Relaxed structures from a DFT study of Zn on Si's site in SiGe (F-43m)

They can include metastable forms and reference structures, such as a clean host or a free molecule. Learned potentials proposed many of the starting structures, and made any amorphous part.

A periodic cell (Ge128Si127Zn, charge -1, net moment 1 μB), relaxed in r2SCAN:
256
Lattice="-11.0935 11.0935 11.0935 11.0935 -11.0935 11.0935 11.0935 11.0935 -11.0935" pbc="T T T"
Ge 8.321 8.319 -8.318
Ge 13.867 8.316 -8.318
Si 6.935 9.706 -6.934
Si 12.48 9.704 -6.934
Si 6.931 15.252 -6.933
Ge 8.329 11.094 -5.556
Ge 13.861 5.565 -5.527
Ge 5.547 8.319 -5.549
Ge 11.093 8.319 -5.545
Ge 5.547 13.866 -5.546
Si 15.255 4.164 -4.16
Si 6.935 6.931 -4.161
Si 4.163 9.702 -4.158
Si 9.707 9.706 -4.161
Si 6.946 12.477 -4.173
Si 4.157 15.249 -4.156
Si 12.483 6.947 -4.145
Ge 2.771 2.775 -2.772
Ge 8.32 2.774 -2.776
Ge 5.546 5.545 -2.773
Ge 11.092 5.546 -2.776
Ge 8.32 8.319 -2.774
Ge 5.564 11.098 -2.792
Ge 2.782 13.857 -2.764
Ge 8.316 13.867 -2.772
Ge 5.544 16.637 -2.77
Si 4.152 1.387 -1.38
Si 15.252 1.388 -1.389
Si 1.387 4.163 -1.385
Si 6.935 4.158 -1.388
Si 12.48 4.159 -1.389
Si 4.161 6.935 -1.39
Si 9.707 6.931 -1.388
Si 1.42 9.695 -1.394
Si 6.931 9.705 -1.39
Si 4.171 12.446 -1.394
Si 9.702 12.479 -1.385
Si 1.39 15.244 -1.377
Si 6.924 15.246 -1.379
Si 4.157 18.023 -1.381
Si 1.384 20.798 -1.386
Ge 2.769 -0.001 0.004
Ge 8.32 0.001 -0.001
Ge 19.412 0 0
Ge 0.001 2.776 0.002
Ge 5.545 2.775 0.001
Ge 11.094 2.772 -0.002
Ge 16.639 2.773 -0.001
Ge 8.322 5.544 0
Ge 13.864 5.546 -0.001
Ge 2.771 5.553 0.001
Ge 0.001 8.34 0.003
Ge 5.546 8.32 0.003
Ge 11.091 8.321 0.001
Ge 2.75 11.115 -0.03
Ge 8.313 11.094 0.001
Ge 5.526 13.865 0.003
Ge 2.782 16.631 0.01
Ge 0.002 19.41 0.004
Si 4.142 9.724 1.35
Si 4.158 -1.389 1.388
Si 9.712 -1.38 1.387
Si 15.251 -1.385 1.388
Si 1.386 1.387 1.388
Si 6.932 1.387 1.387
Si 12.48 1.386 1.387
Si 18.026 1.387 1.387
Si -1.387 4.164 1.388
Si 4.158 4.164 1.386
Si 9.708 4.158 1.386
Si 15.246 4.154 1.387
Si 1.384 6.944 1.385
Si 6.935 6.931 1.383
Si 12.479 6.934 1.387
Si -1.395 9.696 1.422
Si 9.702 9.707 1.386
Zn 1.414 12.452 1.416
Si 6.922 12.482 1.385
Si -1.377 15.243 1.391
Si 4.17 15.261 1.423
Si 1.388 18.018 1.389
Si -1.387 20.798 1.386
Ge 8.329 -2.764 2.773
Ge 13.865 -2.774 2.774
Ge 0.002 -0.001 2.771
Ge 5.546 -0.001 2.773
Ge 11.096 0.003 2.775
Ge 16.639 0 2.774
Ge -2.773 2.775 2.773
Ge 2.772 2.776 2.774
Ge 8.318 2.774 2.774
Ge 13.863 2.77 2.775
Ge 11.091 5.547 2.774
Ge 16.629 5.536 2.773
Ge 0 5.553 2.773
Ge 5.542 5.554 2.773
Ge 2.76 8.35 2.763
Ge 8.311 8.324 2.773
Ge -0.03 11.115 2.753
Ge 5.516 11.105 2.763
Ge 11.089 11.094 2.774
Ge -2.765 13.857 2.784
Ge 2.751 13.894 2.753
Ge 8.313 13.866 2.773
Ge 0.009 16.631 2.784
Si 4.148 6.949 4.149
Si 1.347 9.723 4.145
Si 6.917 9.718 4.15
Si 4.143 12.52 4.145
Si 4.163 -4.162 4.165
Si 9.707 -4.158 4.161
Si 6.935 -1.386 4.161
Si 12.48 -1.386 4.163
Si -1.381 1.387 4.154
Si 4.157 1.386 4.159
Si 9.706 1.388 4.162
Si 15.252 1.386 4.163
Si 1.385 4.163 4.16
Si 6.93 4.163 4.16
Si 12.477 4.16 4.162
Si -1.392 6.934 4.163
Si 9.703 6.936 4.16
Si 15.251 6.931 4.161
Si -4.16 9.702 4.165
Si -1.395 12.445 4.173
Si 9.702 12.481 4.16
Si -4.157 15.248 4.159
Si 1.421 15.261 4.173
Si -1.383 18.023 4.159
Ge 8.321 -5.546 5.548
Ge 5.547 -2.771 5.548
Ge 11.093 -2.775 5.548
Ge 2.772 -0.001 5.547
Ge 8.321 -0.001 5.548
Ge -0.001 2.775 5.547
Ge 5.543 2.775 5.544
Ge 11.095 2.77 5.55
Ge -2.775 5.545 5.548
Ge 8.319 5.547 5.548
Ge 13.867 5.545 5.548
Ge 2.772 5.554 5.544
Ge -5.55 8.319 5.549
Ge 0.002 8.319 5.549
Ge 5.539 8.327 5.541
Ge 11.091 8.323 5.545
Ge 2.761 11.105 5.518
Ge 8.312 11.094 5.544
Ge -5.547 13.866 5.549
Ge 0.001 13.865 5.528
Ge 5.547 13.864 5.549
Ge -2.772 16.637 5.546
Ge 13.867 -0.002 5.551
Ge -2.793 11.098 5.566
Si 9.707 -6.932 6.936
Si 6.935 -4.158 6.937
Si 12.482 -4.174 6.92
Si 4.16 -1.385 6.936
Si 9.71 -1.385 6.938
Si 1.385 1.387 6.934
Si 6.929 1.384 6.931
Si 12.481 1.385 6.942
Si -1.39 4.158 6.936
Si 4.158 4.163 6.932
Si 9.709 4.156 6.939
Si -4.163 6.931 6.936
Si 1.381 6.93 6.938
Si 6.93 6.936 6.932
Si 12.481 6.936 6.931
Si -6.936 9.706 6.936
Si -1.392 9.704 6.933
Si 4.148 9.718 6.919
Si 9.703 9.708 6.932
Si -4.175 12.477 6.948
Si 1.384 12.482 6.924
Si 6.936 12.485 6.938
Si -1.38 15.246 6.926
Si -6.934 15.252 6.932
Ge 8.323 -8.319 8.324
Ge 5.546 -5.546 8.322
Ge 11.092 -5.544 8.322
Ge 2.771 -2.763 8.331
Ge 8.322 -2.772 8.323
Ge 13.861 -2.792 8.302
Ge -0.002 0.001 8.322
Ge 5.547 -0.001 8.323
Ge 11.101 -0.01 8.329
Ge 2.772 2.774 8.32
Ge 8.317 2.767 8.318
Ge -0.002 5.543 8.324
Ge 5.547 5.547 8.321
Ge 11.099 5.548 8.319
Ge -8.32 8.319 8.323
Ge -2.775 8.319 8.322
Ge 2.772 8.324 8.313
Ge 8.319 8.319 8.321
Ge -5.558 11.094 8.331
Ge 0 11.094 8.315
Ge 5.542 11.094 8.313
Ge 2.772 13.866 8.315
Si 9.708 -9.706 9.71
Si 6.935 -6.931 9.709
Si 4.159 -4.158 9.709
Si 9.713 -4.152 9.715
Si 1.385 -1.38 9.714
Si 6.936 -1.385 9.712
Si 4.161 1.388 9.707
Si 9.714 1.383 9.716
Si 1.385 4.157 9.71
Si 6.938 4.156 9.711
Si -1.39 6.931 9.709
Si 4.158 6.936 9.705
Si 9.71 6.928 9.711
Si -4.163 9.706 9.709
Si 1.384 9.707 9.704
Si 6.93 9.708 9.705
Si -1.387 12.479 9.704
Ge 8.32 -5.544 11.094
Ge 5.546 -2.775 11.095
Ge 2.773 0.003 11.097
Ge 8.328 -0.01 11.103
Ge -0.004 2.771 11.096
Ge 5.549 2.77 11.097
Ge 11.079 2.786 11.078
Ge -2.778 5.545 11.094
Ge 2.772 5.547 11.093
Ge 8.318 5.547 11.1
Ge -5.546 8.319 11.095
Ge -0.001 8.321 11.092
Ge 5.543 8.322 11.093
Ge 2.772 11.094 11.091
Si 6.919 -4.174 12.484
Si 4.162 -1.386 12.482
Si 1.385 1.386 12.481
Si 6.941 1.385 12.483
Si -1.391 4.159 12.482
Si 4.161 4.16 12.479
Si -4.147 6.947 12.484
Si 1.385 6.933 12.48
Si 6.93 6.936 12.483
Ge 2.773 -2.773 13.867
Ge 8.301 -2.792 13.863
Ge 5.55 -0.002 13.869
Ge 2.773 2.77 13.864
Ge -0.002 5.546 13.866
Ge 5.547 5.544 13.869
Ge -5.529 5.565 13.863
Si 1.385 4.154 15.247
Si 1.386 -1.385 15.252
Si 4.161 1.386 15.253
Si -4.162 4.164 15.257
Si 4.16 6.931 15.253
Ge 2.773 0 16.641
Ge -0.003 2.773 16.64
Ge 2.771 5.536 16.631
Si 1.385 1.387 18.027
Ge -0.002 0 19.414

A periodic cell (Ge128Si127Zn, charge -2), relaxed in r2SCAN:
256
Lattice="-11.0935 11.0935 11.0935 11.0935 -11.0935 11.0935 11.0935 11.0935 -11.0935" pbc="T T T"
Si 6.936 9.704 -6.935
Si 12.481 9.702 -6.934
Si 6.929 15.251 -6.93
Ge 8.327 11.094 -5.554
Ge 13.856 5.557 -5.536
Ge 5.546 8.32 -5.546
Ge 11.092 8.315 -5.548
Ge 5.544 13.867 -5.541
Si 15.256 4.163 -4.164
Si 6.936 6.929 -4.163
Si 4.162 9.704 -4.155
Si 9.708 9.704 -4.163
Si 6.942 12.475 -4.169
Si 12.484 6.943 -4.149
Si 4.149 15.243 -4.147
Ge 2.772 2.775 -2.772
Ge 5.546 5.547 -2.773
Ge 11.092 5.545 -2.778
Ge 8.319 8.32 -2.773
Ge 5.556 11.103 -2.783
Ge 11.091 11.094 -2.772
Ge 8.314 13.867 -2.771
Ge 5.541 16.636 -2.769
Ge 2.772 19.408 -2.771
Ge 2.768 13.863 -2.747
Si 4.153 1.386 -1.38
Si 1.387 4.165 -1.385
Si 6.936 4.158 -1.389
Si 12.481 4.159 -1.391
Si 4.162 6.938 -1.389
Si 9.708 6.93 -1.389
Si 1.425 9.712 -1.381
Si 6.928 9.704 -1.389
Si 4.154 12.441 -1.381
Si 9.701 12.478 -1.385
Si 6.92 15.243 -1.376
Si 4.149 18.014 -1.376
Si 1.384 20.795 -1.385
Ge 2.769 -0.003 0.003
Ge 8.319 0 -0.001
Ge 13.863 0.003 -0.002
Ge 19.413 -0.002 0.001
Ge 0.002 2.776 0.004
Ge 5.545 2.775 0.001
Ge 11.095 2.77 -0.002
Ge 16.639 2.773 -0.001
Ge 8.327 5.539 0.001
Ge 13.865 5.546 -0.001
Ge 2.771 5.556 0.002
Ge 0.003 8.346 0.005
Ge 5.556 8.31 0.01
Ge 11.091 8.321 0.001
Ge 2.759 11.107 0.013
Ge 8.31 11.095 0.002
Ge 0.012 13.854 0.014
Ge 5.52 13.863 0.005
Ge 2.768 16.615 0.005
Ge 0 19.405 0.002
Si 4.154 9.712 1.348
Si 9.712 -1.381 1.388
Si 15.246 -1.381 1.387
Si 1.386 1.387 1.387
Si 6.932 1.387 1.387
Si 12.479 1.387 1.387
Si 18.026 1.387 1.387
Si -1.387 4.165 1.389
Si 4.158 4.165 1.385
Si 9.712 4.154 1.387
Si 15.247 4.154 1.388
Si 1.386 6.948 1.387
Si 6.942 6.924 1.382
Si 12.479 6.933 1.387
Si -1.383 9.712 1.426
Si 9.701 9.708 1.385
Zn 1.386 12.48 1.387
Si 6.917 12.48 1.387
Si 4.154 15.249 1.426
Si 1.386 18.012 1.387
Si -1.387 20.795 1.385
Ge 8.327 -2.765 2.773
Ge 13.865 -2.773 2.776
Ge 0.002 -0.003 2.771
Ge 5.545 -0.002 2.774
Ge 11.095 0.003 2.777
Ge 16.639 0 2.776
Ge -2.774 2.775 2.774
Ge 2.769 2.776 2.771
Ge 8.319 2.773 2.776
Ge 13.863 2.771 2.777
Ge 11.093 5.546 2.776
Ge 16.631 5.538 2.773
Ge 0 5.556 2.773
Ge 5.544 5.552 2.774
Ge 2.768 8.346 2.77
Ge 8.314 8.322 2.774
Ge 0.012 11.106 2.761
Ge 5.52 11.098 2.77
Ge -2.749 13.863 2.77
Ge 2.76 13.854 2.761
Ge 8.31 13.866 2.773
Ge 0.003 16.615 2.77
Ge -2.773 19.408 2.774
Ge 2.771 19.405 2.773
Si 4.162 -4.164 4.164
Si 9.708 -4.156 4.164
Si 6.936 -1.384 4.164
Si 12.481 -1.386 4.166
Si -1.382 1.386 4.155
Si 4.153 1.387 4.155
Si 9.707 1.389 4.166
Si 15.251 1.385 4.166
Si 1.384 4.165 4.159
Si 6.929 4.163 4.159
Si 12.477 4.159 4.165
Si -1.391 6.938 4.164
Si 4.149 6.946 4.151
Si 9.703 6.937 4.159
Si 15.25 6.93 4.164
Si -4.157 9.704 4.164
Si 1.346 9.712 4.156
Si 6.92 9.717 4.15
Si -1.383 12.441 4.156
Si 4.154 12.519 4.156
Si 9.701 12.482 4.16
Si -4.148 15.243 4.15
Si 1.425 15.249 4.156
Si -1.378 18.014 4.151
Ge 8.319 -5.546 5.548
Ge 5.546 -2.773 5.548
Ge 2.772 -0.002 5.547
Ge -0.001 2.775 5.547
Ge 5.537 2.773 5.539
Ge -2.775 5.547 5.548
Ge 8.319 5.547 5.547
Ge 2.772 5.552 5.545
Ge -5.548 8.32 5.548
Ge 5.541 8.324 5.543
Ge 11.093 8.328 5.539
Ge 2.768 11.098 5.522
Ge 8.314 11.093 5.545
Ge -5.543 13.867 5.545
Ge 0.003 13.863 5.522
Ge -2.77 16.636 5.543
Ge 11.092 -2.771 5.553
Ge 8.321 0 5.553
Ge 13.865 0.001 5.556
Ge 11.093 2.772 5.556
Ge 13.866 5.545 5.553
Ge 0.008 8.31 5.557
Ge -2.785 11.103 5.557
Ge 5.556 13.858 5.557
Si 9.708 -6.93 6.938
Si 6.936 -4.156 6.938
Si 12.485 -4.17 6.924
Si 4.162 -1.385 6.938
Si 9.716 -1.376 6.947
Si 1.386 1.387 6.934
Si 6.922 1.392 6.924
Si 12.479 1.387 6.949
Si -1.391 4.158 6.938
Si 4.157 4.163 6.93
Si 9.702 4.163 6.938
Si -4.165 6.93 6.938
Si 1.38 6.924 6.944
Si 6.928 6.937 6.93
Si 12.474 6.943 6.924
Si -6.937 9.704 6.938
Si -1.391 9.704 6.93
Si 4.149 9.717 6.921
Si 9.703 9.709 6.93
Si -4.171 12.475 6.944
Si 1.386 12.48 6.919
Si 6.942 12.486 6.944
Si -1.378 15.243 6.921
Si -6.932 15.251 6.93
Ge 8.327 -8.321 8.329
Ge 5.546 -5.546 8.321
Ge 11.092 -5.541 8.323
Ge 2.772 -2.765 8.329
Ge 8.323 -2.769 8.325
Ge 13.856 -2.783 8.311
Ge 5.551 0 8.323
Ge 11.097 0.004 8.346
Ge 2.774 2.773 8.321
Ge 8.309 2.764 8.311
Ge 0 5.538 8.329
Ge 5.545 5.547 8.32
Ge 11.102 5.557 8.311
Ge -2.775 8.32 8.321
Ge 2.772 8.322 8.316
Ge 8.319 8.32 8.321
Ge -5.556 11.094 8.329
Ge 0 11.095 8.312
Ge 5.544 11.093 8.315
Ge 11.093 11.092 8.321
Ge -2.773 13.867 8.316
Ge 2.771 13.866 8.312
Si 9.712 -9.706 9.713
Si 6.936 -6.93 9.709
Si 4.162 -4.156 9.709
Si 9.716 -4.147 9.718
Si 1.386 -1.381 9.713
Si 6.945 -1.376 9.718
Si 4.164 1.389 9.709
Si 9.711 1.426 9.712
Si 1.385 4.154 9.713
Si 6.937 4.163 9.704
Si 12.44 4.155 9.713
Si -1.391 6.93 9.709
Si 4.157 6.937 9.704
Si 9.703 6.929 9.704
Si -4.165 9.704 9.709
Si 1.384 9.708 9.703
Si 6.929 9.709 9.704
Si -1.387 12.478 9.703
Si 4.158 12.482 9.702
Ge 8.321 -5.541 11.094
Ge 5.551 -2.771 11.094
Ge 2.775 0.003 11.097
Ge 8.345 0.004 11.098
Ge -0.004 2.771 11.097
Ge 5.554 2.772 11.095
Ge -2.78 5.545 11.094
Ge 2.774 5.546 11.094
Ge 8.309 5.557 11.103
Ge -5.55 8.315 11.094
Ge -0.001 8.321 11.092
Ge 5.537 8.328 11.095
Si 9.711 4.155 12.442
Si 6.922 -4.17 12.486
Si 4.164 -1.386 12.483
Si 1.386 1.387 12.481
Si 6.947 1.387 12.481
Si -1.393 4.159 12.483
Si 4.164 4.159 12.479
Si -4.151 6.943 12.486
Si 1.386 6.933 12.481
Si 6.922 6.943 12.475
Si -6.936 9.702 12.483
Ge 2.774 -2.773 13.867
Ge 8.309 -2.783 13.858
Ge -0.004 0.003 13.865
Ge 5.554 0.001 13.866
Ge 2.775 2.77 13.864
Ge -0.003 5.546 13.867
Ge 5.551 5.545 13.868
Ge -5.538 5.557 13.858
Si 1.385 -1.381 15.248
Si 1.386 4.154 15.248
Si 4.164 1.385 15.253
Si -4.165 4.163 15.257
Si 4.162 6.93 15.252
Ge 2.774 0 16.64
Ge -0.003 2.773 16.64
Ge 2.772 5.538 16.632
Si 1.386 1.387 18.027
